Relaxed structures from a DFT study of AlH3(N(CH3)3) adsorbed on Al/Ni-terminated NiAl(110) precovered with 2.4 acac per nm²

They can include metastable forms and reference structures, such as a clean host or a free molecule. Learned potentials proposed many of the starting structures, and made any amorphous part.

A slab (Al57C23H40NNi56O8), relaxed in rev-vdW-DF2 with the first 56 atoms held:
185
Lattice="14.112 0 0 -4.704 11.6418 0 0 0 27.5" pbc="T T F"
Ni 0 0 6
Ni 7.056 0 6
Al 4.704 0.832 6
Al 11.76 0.832 6
Ni 2.352 1.663 6
Ni 9.408 1.663 6
Al 0 2.495 6
Al 7.056 2.495 6
Ni 4.704 3.326 6
Ni 11.76 3.326 6
Al 2.352 4.158 6
Al 9.408 4.158 6
Ni 0 4.989 6
Ni 7.056 4.989 6
Al -2.352 5.821 6
Al 4.704 5.821 6
Ni 2.352 6.652 6
Ni 9.408 6.652 6
Al 0 7.484 6
Al 7.056 7.484 6
Ni -2.352 8.316 6
Ni 4.704 8.316 6
Al 2.352 9.147 6
Al 9.408 9.147 6
Ni 0 9.979 6
Ni 7.056 9.979 6
Al -2.352 10.81 6
Al 4.704 10.81 6
Ni 3.528 0 8.037
Ni 10.584 0 8.037
Al 1.176 0.832 8.037
Al 8.232 0.832 8.037
Ni 5.88 1.663 8.037
Ni 12.936 1.663 8.037
Al 3.528 2.495 8.037
Al 10.584 2.495 8.037
Ni 1.176 3.326 8.037
Ni 8.232 3.326 8.037
Al -1.176 4.158 8.037
Al 5.88 4.158 8.037
Ni 3.528 4.989 8.037
Ni 10.584 4.989 8.037
Al 1.176 5.821 8.037
Al 8.232 5.821 8.037
Ni -1.176 6.652 8.037
Ni 5.88 6.652 8.037
Al 3.528 7.484 8.037
Al 10.584 7.484 8.037
Ni 1.176 8.316 8.037
Ni 8.232 8.316 8.037
Al -1.176 9.147 8.037
Al 5.88 9.147 8.037
Ni -3.528 9.979 8.037
Ni 3.528 9.979 8.037
Al 1.176 10.81 8.037
Al 8.232 10.81 8.037
Ni 0.02 0.023 10.041
Al 4.69 0.824 10.042
Al 0.008 2.503 10.023
Al 7.06 2.496 10.033
Ni 4.683 3.313 10.037
Ni 11.79 3.341 10.026
Al 9.416 4.16 10.017
Al -2.349 5.824 10.046
Al 4.698 5.816 10.01
Ni 2.323 6.633 10.043
Al -0.01 7.486 10.014
Ni -2.365 8.318 10.036
Al 2.35 9.139 10.042
Al 9.416 9.165 10.022
Al -2.354 10.806 10.025
Al 11.759 0.835 10.053
Ni 9.415 1.637 10.088
Ni 2.34 1.652 10.109
Al 2.353 4.151 10.054
Ni 0.002 4.998 10.101
Ni 7.074 5 10.053
Ni 9.417 6.666 10.124
Al 7.061 7.476 10.066
Ni 4.703 8.342 10.111
Ni 0.012 9.983 10.05
Ni 7.03 10.006 10.09
Al 4.697 10.815 10.119
Ni 2.336 11.61 10.145
Ni 5.837 1.678 11.905
Ni 12.993 1.705 11.91
Ni 1.156 3.308 11.918
Ni 8.256 3.377 11.925
Ni 3.542 4.974 11.929
Ni 10.576 5.001 11.911
Ni 5.833 6.585 11.934
Ni -1.148 6.652 11.908
Ni 1.128 8.278 11.908
Ni 8.312 8.332 11.916
Ni -3.499 9.993 11.934
Ni -1.229 11.636 11.923
Ni 3.423 9.943 12.046
Ni 10.645 0.074 12.1
Al 10.603 2.558 12.103
Al 5.884 4.129 12.139
Al 3.507 7.429 12.112
Al 8.296 10.808 12.122
Al 8.169 0.93 12.195
Al 5.97 9.042 12.184
Al -1.179 9.141 12.154
Al 3.53 2.493 12.407
Al -1.184 4.159 12.435
Al 1.202 5.797 12.407
Al 8.22 5.831 12.403
Al 10.648 7.492 12.379
Al 1.099 10.828 12.401
Al 1.164 0.82 12.496
H 3.325 9.661 13.589
H 10.839 0.158 13.663
H 5.692 9.236 13.855
Al 4.706 10.754 13.959
O 10.543 7.409 14.224
O 8.247 0.597 14.255
O 3.432 2.491 14.268
O -1.313 4.205 14.296
O 1.071 5.788 14.263
O 8.161 5.896 14.264
O 1.009 10.812 14.276
O 1.089 0.867 14.37
H 8.146 3.299 14.424
H 3.67 5.032 14.966
H 1.212 8.349 15.046
C 7.555 1.39 15.094
C 2.851 3.107 15.235
H -3.361 9.919 15.164
H 12.81 1.494 15.261
C 0.804 1.671 15.334
H 10.443 4.787 15.307
C -1.559 4.931 15.324
C 0.493 6.368 15.253
C 10.063 7.925 15.294
H -1.332 11.503 15.278
C 0.779 11.608 15.264
C 8.195 2.695 15.367
H 5.861 6.475 15.358
C 7.98 6.539 15.358
H 6.689 9.036 15.537
C 6.309 1.061 15.601
H 9.268 2.585 15.581
H 7.21 10.723 15.707
C 1.604 2.738 15.761
C 3.586 4.29 15.786
C -0.735 5.967 15.793
C 1.212 7.555 15.82
H 4.348 8.464 15.759
C 8.868 7.487 15.889
H -2.214 8.811 15.924
C -3.282 9.072 15.874
C -0.504 1.403 16.022
H 4.613 3.995 16.046
C 11.264 4.625 16.029
H 2.264 7.287 16.005
N 5.131 10.414 15.981
C -0.502 11.377 16
C 6.684 6.245 16.062
C 6.539 9.954 16.111
H 7.7 3.251 16.174
H 5.905 1.751 16.345
H 11.244 3.56 16.31
H 6.61 5.169 16.275
H 3.176 9.685 16.343
H 13.6 0.366 16.394
C 4.213 9.332 16.419
H -0.548 10.337 16.361
H 10.305 0.767 16.502
H 1.22 3.342 16.583
H 3.088 4.742 16.653
H -1.089 6.513 16.669
H 0.752 7.939 16.741
H 4.061 0.425 16.843
H 8.592 7.948 16.838
H 8.62 0.273 16.867
H -0.7 2.094 16.853
H 11.099 5.246 16.919
H -3.646 9.384 16.863
C 4.963 11.592 16.865
H 6.56 6.811 16.996
H 6.77 9.779 17.177
H 4.433 9.043 17.462
H 5.265 11.328 17.894

A slab (Al57C23H40NNi56O8), relaxed in rev-vdW-DF2 with the first 56 atoms held:
185
Lattice="14.112 0 0 -4.704 11.6418 0 0 0 27.5" pbc="T T F"
Ni 0 0 6
Ni 7.056 0 6
Al 4.704 0.832 6
Al 11.76 0.832 6
Ni 2.352 1.663 6
Ni 9.408 1.663 6
Al 0 2.495 6
Al 7.056 2.495 6
Ni 4.704 3.326 6
Ni 11.76 3.326 6
Al 2.352 4.158 6
Al 9.408 4.158 6
Ni 0 4.989 6
Ni 7.056 4.989 6
Al -2.352 5.821 6
Al 4.704 5.821 6
Ni 2.352 6.652 6
Ni 9.408 6.652 6
Al 0 7.484 6
Al 7.056 7.484 6
Ni -2.352 8.316 6
Ni 4.704 8.316 6
Al 2.352 9.147 6
Al 9.408 9.147 6
Ni 0 9.979 6
Ni 7.056 9.979 6
Al -2.352 10.81 6
Al 4.704 10.81 6
Ni 3.528 0 8.037
Ni 10.584 0 8.037
Al 1.176 0.832 8.037
Al 8.232 0.832 8.037
Ni 5.88 1.663 8.037
Ni 12.936 1.663 8.037
Al 3.528 2.495 8.037
Al 10.584 2.495 8.037
Ni 1.176 3.326 8.037
Ni 8.232 3.326 8.037
Al -1.176 4.158 8.037
Al 5.88 4.158 8.037
Ni 3.528 4.989 8.037
Ni 10.584 4.989 8.037
Al 1.176 5.821 8.037
Al 8.232 5.821 8.037
Ni -1.176 6.652 8.037
Ni 5.88 6.652 8.037
Al 3.528 7.484 8.037
Al 10.584 7.484 8.037
Ni 1.176 8.316 8.037
Ni 8.232 8.316 8.037
Al -1.176 9.147 8.037
Al 5.88 9.147 8.037
Ni -3.528 9.979 8.037
Ni 3.528 9.979 8.037
Al 1.176 10.81 8.037
Al 8.232 10.81 8.037
Al 4.697 0.824 10.029
Ni 2.371 1.673 10.027
Al 0.013 2.504 10.004
Ni 11.791 3.355 10.046
Al 2.345 4.157 10.046
Al 9.42 4.17 10.029
Al 4.694 5.819 10.017
Ni 2.322 6.649 10.019
Al -0.02 7.479 10.033
Al 7.04 7.463 10.009
Al 2.35 9.14 10.046
Al -2.334 10.823 10.003
Ni 14.107 0.002 10.058
Al 11.751 0.847 10.059
Ni 9.404 1.647 10.082
Al 7.054 2.489 10.052
Ni 4.695 3.323 10.103
Ni -0.004 4.994 10.14
Ni 7.041 4.968 10.051
Al -2.348 5.824 10.051
Ni 9.429 6.667 10.062
Ni -2.369 8.325 10.06
Ni 4.692 8.346 10.09
Al 9.406 9.155 10.082
Ni 0.019 9.981 10.06
Al 4.703 10.82 10.103
Ni 2.339 11.603 10.13
Ni 7.047 10 10.183
Ni 3.518 0.012 11.93
Ni 5.805 1.656 11.912
Ni 12.997 1.756 11.909
Ni 1.144 3.323 11.917
Ni 8.256 3.358 11.934
Ni 3.536 4.961 11.909
Ni 5.86 6.598 11.922
Ni 8.166 8.213 11.887
Ni 1.148 8.276 11.917
Ni -3.412 10.055 11.9
Ni 10.604 5.021 11.964
Ni -1.186 6.638 11.955
Ni 3.454 9.949 12.04
Ni 10.581 0.106 12.087
Al 1.201 0.877 12.122
Al 10.597 2.566 12.104
Al 3.515 7.413 12.114
Al -1.142 9.133 12.142
Al 8.146 0.924 12.21
Al 8.236 5.795 12.155
Al 5.893 9.04 12.189
Al 8.249 10.893 12.19
Al 1.218 5.824 12.348
Al 10.619 7.462 12.326
Al 5.905 4.135 12.356
Al 1.119 10.818 12.414
Al 3.494 2.488 12.471
Al -1.196 4.174 12.556
H 3.346 9.639 13.567
H 10.786 0.196 13.661
H 5.775 9.314 13.877
O 8.569 10.4 13.924
O 10.198 8.227 13.974
Al 4.705 10.749 13.995
O 0.923 5.483 14.14
O 5.672 4.055 14.192
O 8.229 0.574 14.287
O 3.311 2.48 14.331
O 1.041 10.743 14.289
O -1.401 3.941 14.41
H 8.194 3.249 14.462
H 5.724 6.639 14.8
H -0.151 1.161 14.94
C 7.522 1.361 15.121
H 1.246 7.941 15.103
C 9.102 10.694 15.058
C 5.154 4.658 15.2
C 10.48 8.619 15.165
C 0.627 5.924 15.308
H -1.328 11.4 15.289
C 0.781 11.534 15.275
C 8.167 2.66 15.416
C 3.185 3.13 15.428
H -1.697 7.771 15.36
H 12.411 0.607 15.531
C 13.493 0.41 15.606
C 6.273 1.014 15.614
C -1.31 4.386 15.61
C 5.83 5.919 15.64
H 9.222 2.523 15.7
H 1.097 2.941 15.731
H 2.485 6.846 15.744
H 3.786 8.539 15.744
H 6.206 8.655 15.717
C 9.956 9.803 15.721
H 6.914 5.761 15.763
C 1.414 7.095 15.801
C 4.005 4.193 15.851
C -2.647 7.789 15.924
H 11.119 6.745 15.958
C -0.494 11.244 16.004
C -0.39 5.341 16.073
H 2.799 9.973 16.14
N 4.899 10.299 16.06
H 7.63 3.24 16.178
H 10.77 4.142 16.216
H 7.013 10.165 16.181
H 5.844 1.704 16.345
C 2.023 2.712 16.283
H -0.53 10.182 16.296
H 2.05 1.622 16.432
C 3.73 9.438 16.369
C 6.138 9.535 16.363
H 11.798 2.737 16.537
H 10.376 0.546 16.635
H 13.846 0.554 16.636
C 11.772 3.837 16.564
H 5.399 6.337 16.56
H -3.806 10.084 16.715
H 3.713 4.701 16.771
H 1.146 7.393 16.825
H 4.067 0.237 16.889
H 8.612 0.346 16.881
H -2.468 8.157 16.944
C 4.882 11.491 16.944
H -0.507 5.686 17.101
H 1.998 3.223 17.254
H 3.745 9.148 17.435
H 6.123 9.229 17.424
H 11.921 4.181 17.596
H 5.062 11.18 17.987

A slab (Al57C23H40NNi56O8), relaxed in rev-vdW-DF2 with the first 56 atoms held:
185
Lattice="14.112 0 0 -4.704 11.6418 0 0 0 27.5" pbc="T T F"
Ni 0 0 6
Ni 7.056 0 6
Al 4.704 0.832 6
Al 11.76 0.832 6
Ni 2.352 1.663 6
Ni 9.408 1.663 6
Al 0 2.495 6
Al 7.056 2.495 6
Ni 4.704 3.326 6
Ni 11.76 3.326 6
Al 2.352 4.158 6
Al 9.408 4.158 6
Ni 0 4.989 6
Ni 7.056 4.989 6
Al -2.352 5.821 6
Al 4.704 5.821 6
Ni 2.352 6.652 6
Ni 9.408 6.652 6
Al 0 7.484 6
Al 7.056 7.484 6
Ni -2.352 8.316 6
Ni 4.704 8.316 6
Al 2.352 9.147 6
Al 9.408 9.147 6
Ni 0 9.979 6
Ni 7.056 9.979 6
Al -2.352 10.81 6
Al 4.704 10.81 6
Ni 3.528 0 8.037
Ni 10.584 0 8.037
Al 1.176 0.832 8.037
Al 8.232 0.832 8.037
Ni 5.88 1.663 8.037
Ni 12.936 1.663 8.037
Al 3.528 2.495 8.037
Al 10.584 2.495 8.037
Ni 1.176 3.326 8.037
Ni 8.232 3.326 8.037
Al -1.176 4.158 8.037
Al 5.88 4.158 8.037
Ni 3.528 4.989 8.037
Ni 10.584 4.989 8.037
Al 1.176 5.821 8.037
Al 8.232 5.821 8.037
Ni -1.176 6.652 8.037
Ni 5.88 6.652 8.037
Al 3.528 7.484 8.037
Al 10.584 7.484 8.037
Ni 1.176 8.316 8.037
Ni 8.232 8.316 8.037
Al -1.176 9.147 8.037
Al 5.88 9.147 8.037
Ni -3.528 9.979 8.037
Ni 3.528 9.979 8.037
Al 1.176 10.81 8.037
Al 8.232 10.81 8.037
Al 4.696 0.826 10.031
Ni 2.37 1.676 10.025
Al 0.013 2.508 10.004
Ni 11.791 3.359 10.048
Al 2.345 4.16 10.046
Al 9.42 4.174 10.029
Al 4.693 5.822 10.017
Ni 2.319 6.651 10.02
Al -0.021 7.481 10.034
Al 7.039 7.465 10.009
Al 2.347 9.142 10.046
Al -2.334 10.827 10.005
Ni 14.106 0.005 10.059
Al 11.749 0.849 10.059
Ni 9.404 1.651 10.078
Al 7.052 2.491 10.051
Ni 4.694 3.325 10.103
Ni -0.005 4.998 10.142
Ni 7.039 4.969 10.053
Al -2.349 5.827 10.052
Ni 9.428 6.671 10.06
Ni -2.37 8.328 10.06
Ni 4.69 8.349 10.089
Al 9.405 9.158 10.083
Ni 0.016 9.985 10.061
Al 4.701 10.823 10.1
Ni 2.336 11.605 10.127
Ni 7.045 10.003 10.181
Ni 3.518 0.019 11.934
Ni 5.804 1.661 11.915
Ni 12.995 1.759 11.905
Ni 1.145 3.329 11.918
Ni 8.256 3.36 11.932
Ni 3.535 4.967 11.91
Ni 5.858 6.602 11.92
Ni 8.162 8.219 11.887
Ni 1.145 8.279 11.919
Ni -3.417 10.061 11.901
Ni 10.601 5.028 11.966
Ni -1.19 6.645 11.958
Ni 3.45 9.96 12.036
Ni 10.573 0.109 12.085
Al 1.202 0.883 12.122
Al 10.594 2.57 12.104
Al 3.512 7.418 12.114
Al -1.145 9.139 12.142
Al 8.143 0.928 12.204
Al 8.235 5.801 12.153
Al 5.888 9.045 12.187
Al 8.245 10.896 12.19
Al 10.614 7.47 12.334
Al 5.903 4.138 12.361
Al 1.215 5.827 12.361
Al 1.116 10.822 12.422
Al 3.494 2.495 12.472
Al -1.197 4.179 12.543
H 3.336 9.654 13.558
H 10.784 0.197 13.659
H 5.758 9.31 13.874
O 8.536 10.445 13.938
O 10.182 8.278 13.966
Al 4.7 10.758 13.996
O 5.735 4.111 14.204
O 0.932 5.499 14.162
O 8.229 0.569 14.313
O 3.36 2.551 14.334
O 1.047 10.746 14.303
O -1.401 3.943 14.395
H 8.248 3.244 14.507
H -0.134 1.213 14.91
H 5.877 6.677 14.858
C 7.522 1.363 15.132
H 1.177 7.984 15.065
C 9.094 10.749 15.057
C 5.219 4.712 15.213
C 10.46 8.668 15.16
H -1.343 11.473 15.229
C 0.583 5.966 15.306
C 0.767 11.558 15.267
C 3.213 3.225 15.414
H -1.729 7.795 15.364
H 12.431 0.689 15.535
C 8.188 2.647 15.452
C 13.511 0.476 15.594
C 6.259 1.038 15.604
H 1.118 3.029 15.649
C -1.346 4.411 15.589
H 4.014 8.388 15.578
C 5.937 5.939 15.686
H 6.438 8.828 15.651
C 9.949 9.856 15.715
H 9.231 2.48 15.761
C 4.045 4.278 15.841
H 7.01 5.733 15.825
H 2.403 6.934 15.798
C 1.327 7.165 15.797
C -2.679 7.828 15.925
H 11.073 6.788 15.962
H 2.851 9.67 16.023
N 4.896 10.245 16.05
C -0.531 11.299 15.966
H 10.723 4.178 16.148
C -0.448 5.386 16.054
C 2.025 2.839 16.247
H 7.648 3.231 16.209
H 5.824 1.74 16.319
C 3.831 9.232 16.256
H -0.599 10.238 16.257
H 6.992 10.385 16.308
C 6.21 9.623 16.368
H 2.056 1.759 16.453
H 11.738 2.775 16.512
C 11.714 3.876 16.525
H -0.227 0.629 16.615
H 5.509 6.361 16.606
H -3.802 10.139 16.705
H 4.022 0.297 16.845
H 10.125 0.519 16.785
H 3.747 4.797 16.753
H 1.007 7.489 16.797
H 8.383 0.119 16.908
H -2.5 8.197 16.944
C 4.696 11.365 17.001
H -0.6 5.754 17.069
H 1.96 3.399 17.189
H 3.844 8.875 17.302
H 6.179 9.216 17.393
H 11.839 4.233 17.555
H 4.851 11.005 18.033

A slab (Al57C23H40NNi56O8), relaxed in rev-vdW-DF2 with the first 56 atoms held:
185
Lattice="14.112 0 0 -4.704 11.6418 0 0 0 27.5" pbc="T T F"
Ni 0 0 6
Ni 7.056 0 6
Al 4.704 0.832 6
Al 11.76 0.832 6
Ni 2.352 1.663 6
Ni 9.408 1.663 6
Al 0 2.495 6
Al 7.056 2.495 6
Ni 4.704 3.326 6
Ni 11.76 3.326 6
Al 2.352 4.158 6
Al 9.408 4.158 6
Ni 0 4.989 6
Ni 7.056 4.989 6
Al -2.352 5.821 6
Al 4.704 5.821 6
Ni 2.352 6.652 6
Ni 9.408 6.652 6
Al 0 7.484 6
Al 7.056 7.484 6
Ni -2.352 8.316 6
Ni 4.704 8.316 6
Al 2.352 9.147 6
Al 9.408 9.147 6
Ni 0 9.979 6
Ni 7.056 9.979 6
Al -2.352 10.81 6
Al 4.704 10.81 6
Ni 3.528 0 8.037
Ni 10.584 0 8.037
Al 1.176 0.832 8.037
Al 8.232 0.832 8.037
Ni 5.88 1.663 8.037
Ni 12.936 1.663 8.037
Al 3.528 2.495 8.037
Al 10.584 2.495 8.037
Ni 1.176 3.326 8.037
Ni 8.232 3.326 8.037
Al -1.176 4.158 8.037
Al 5.88 4.158 8.037
Ni 3.528 4.989 8.037
Ni 10.584 4.989 8.037
Al 1.176 5.821 8.037
Al 8.232 5.821 8.037
Ni -1.176 6.652 8.037
Ni 5.88 6.652 8.037
Al 3.528 7.484 8.037
Al 10.584 7.484 8.037
Ni 1.176 8.316 8.037
Ni 8.232 8.316 8.037
Al -1.176 9.147 8.037
Al 5.88 9.147 8.037
Ni -3.528 9.979 8.037
Ni 3.528 9.979 8.037
Al 1.176 10.81 8.037
Al 8.232 10.81 8.037
Al 4.707 0.83 10.043
Al 11.791 0.854 10.014
Al 0.002 2.493 10.011
Al 7.071 2.509 10.032
Ni 11.767 3.337 10.011
Ni 0.003 4.995 10.047
Ni 7.068 4.985 10.023
Al 4.713 5.829 10.022
Al 11.743 5.814 10.039
Ni 9.408 6.646 10.017
Al -0.018 7.466 10.029
Al 7.033 7.484 10.045
Ni -2.342 8.319 10.043
Al 9.409 9.146 10.033
Al -2.364 10.805 10.019
Ni 0.007 0.007 10.105
Ni 9.409 1.632 10.081
Ni 2.339 1.661 10.096
Ni 4.696 3.316 10.055
Al 2.36 4.158 10.056
Al 9.418 4.156 10.057
Ni 2.349 6.643 10.098
Ni 4.66 8.315 10.13
Al 2.336 9.14 10.056
Ni -0.023 9.967 10.09
Al 4.724 10.803 10.088
Ni 2.363 11.635 10.12
Ni 7.087 10.011 10.165
Ni 5.896 1.687 11.905
Ni 12.999 1.695 11.929
Ni 1.155 3.291 11.895
Ni 3.575 5.027 11.912
Ni -1.201 6.633 11.923
Ni 1.107 8.262 11.903
Ni 8.257 8.278 11.903
Ni -3.51 9.985 11.912
Ni -1.225 11.632 11.883
Ni 10.719 0.067 11.984
Ni 8.251 3.332 11.975
Ni 10.591 5.002 11.991
Ni 5.839 6.61 11.968
Ni 3.477 9.898 11.958
Al 10.624 2.522 12.12
Al 8.198 0.89 12.218
Al -1.187 4.143 12.16
Al 5.911 4.157 12.172
Al 8.221 5.825 12.15
Al 10.575 7.481 12.158
Al 5.902 9.071 12.198
Al 1.162 5.766 12.33
Al 1.102 10.801 12.275
Al 3.549 2.504 12.353
Al -1.213 9.113 12.433
Al 8.296 10.832 12.402
Al 1.196 0.823 12.451
Al 3.486 7.459 12.523
O 3.868 11.281 13.532
C 5.286 11.35 13.828
O 1.02 10.726 14.104
O 3.631 2.671 14.182
O 1.184 5.711 14.166
C 5.761 9.992 14.244
O 8.088 10.479 14.233
O 1.324 1 14.284
O -1.313 9.145 14.277
O 3.292 7.683 14.379
C 7.083 9.723 14.61
H 9.771 1.706 14.678
H 5.007 9.335 14.683
C 10.202 0.726 14.941
H 5.973 1.63 14.884
H 9.136 4.199 14.922
H -1.365 6.119 14.949
H 8.251 7.97 14.922
H 11.273 0.855 15.139
C 0.522 11.32 15.135
H 13.08 1.965 15.22
H 4.045 5.063 15.179
C 0.719 6.335 15.192
C 1.05 1.74 15.301
C 3.121 3.156 15.259
H -3.651 9.885 15.344
C -1.533 9.898 15.298
H 7.674 5.122 15.393
C 2.586 8.003 15.408
C 7.436 8.519 15.426
H 6.579 7.849 15.582
C 5.999 0.843 15.665
H 7.745 3.359 15.685
C 8.332 4.287 15.673
C -0.603 5.861 15.712
H 3.23 10.015 15.658
C -0.684 10.928 15.732
H 7.058 0.565 15.783
C 1.904 2.727 15.811
H -0.602 4.764 15.798
C 1.373 7.408 15.797
H 9.712 0.371 15.871
C -0.295 1.532 15.924
C 3.905 4.25 15.914
H 13.586 0.46 15.991
C -2.818 9.626 16.024
H 4.909 3.886 16.183
H 10.519 5.677 16.247
H -2.903 8.548 16.234
C 3.123 9.108 16.274
H 7.809 8.849 16.411
H 5.601 1.243 16.605
H -1.001 11.488 16.611
H 1.576 3.237 16.717
H 10.579 3.265 16.709
H -0.873 6.321 16.672
H 9.068 6.619 16.721
H 0.899 7.828 16.684
H 4.122 8.838 16.653
H 3.418 4.645 16.815
H -0.396 2.021 16.902
N 8.896 4.536 17.024
C 9.711 5.773 16.993
H -2.913 10.198 16.955
H 2.465 9.32 17.125
H 9.142 2.479 17.445
C 9.75 3.393 17.426
H 6.575 6.018 17.717
H 10.139 5.951 17.989
H 6.611 3.326 18.178
H 10.152 3.578 18.43
Al 7.348 4.752 18.354
H 8.157 4.998 19.722
